Computed properties of Fr2Li3Br5 (C2/m)

This crystal was built from Fr2Li3I5 (C2/m; itself a constructed crystal) by replacing I by Br.

Method
We optimised the atoms and lattice with plane-wave r2SCAN in our DFT code, keeping the symmetry. We then ran the hybrid HSE06 (VASP) on the result. For comparison we relaxed it with PBEsol (our DFT code).

Computing times, on virtual CPUs of a shared AMD EPYC server
Method | k-points | One run
r2SCAN (our DFT code) | 6×6×6 | 2 min on 1 CPU
PBEsol (our DFT code) | 6×6×6 | 84 s on 1 CPU
r2SCAN+D3(BJ)-ATM (our DFT code) | 6×6×6 | 75 s on 1 CPU
HSE06 (VASP) | 3×3×3 | not given
DD-RSH-CAM (VASP) | 3×3×3 | not given
One run is the wall time to compute the 10-atom cell from scratch, at fixed geometry with those k-points, plus any analysis of its bands, orbitals and charges, which differs between methods. One run of DD-RSH-CAM (VASP) leaves out the run for its permittivity.

The formation energy's elemental references include the Br2 molecule.

Structure
The crystal is monoclinic (C2/m). Its primitive cell in extended XYZ format, in Å:
10
Lattice="0 -4.3857 0 -8.0406 2.1929 -0.1082 -3.6842 2.1929 -9.2816" pbc="T T T"
Li 0 0 0
Li -7.494 0 -2.79
Li -4.231 0 -6.6
Br -5.862 0 -4.695
Br -2.937 -2.193 -6.542
Br -8.788 2.193 -2.848
Br -5.505 0 -8.733
Br -6.22 0 -0.657
Fr -3.803 -2.193 -2.586
Fr -7.922 2.193 -6.804

Stability
At 0 K, r2SCAN finds no imaginary vibration at the zone centre.

Properties
Property | r2SCAN | HSE06 | PBEsol
Band gap (eV) | 4.77 | 5.26 | 4.04
Formation energy (eV/atom) | −1.922 | n/a | −1.727
Volume per atom (Å³) | 32.56 | n/a | 31.12
Mean static permittivity | n/a | n/a | 9.0
Harmonic-mean electron mass (m_e) | 0.351 | n/a | n/a

In r2SCAN the gap is direct; the valence edge is mainly Br p; the conduction edge is mainly Fr s and Br s. The hybrid DD-RSH-CAM in the program VASP disagrees on the band gap, giving 7.30 eV.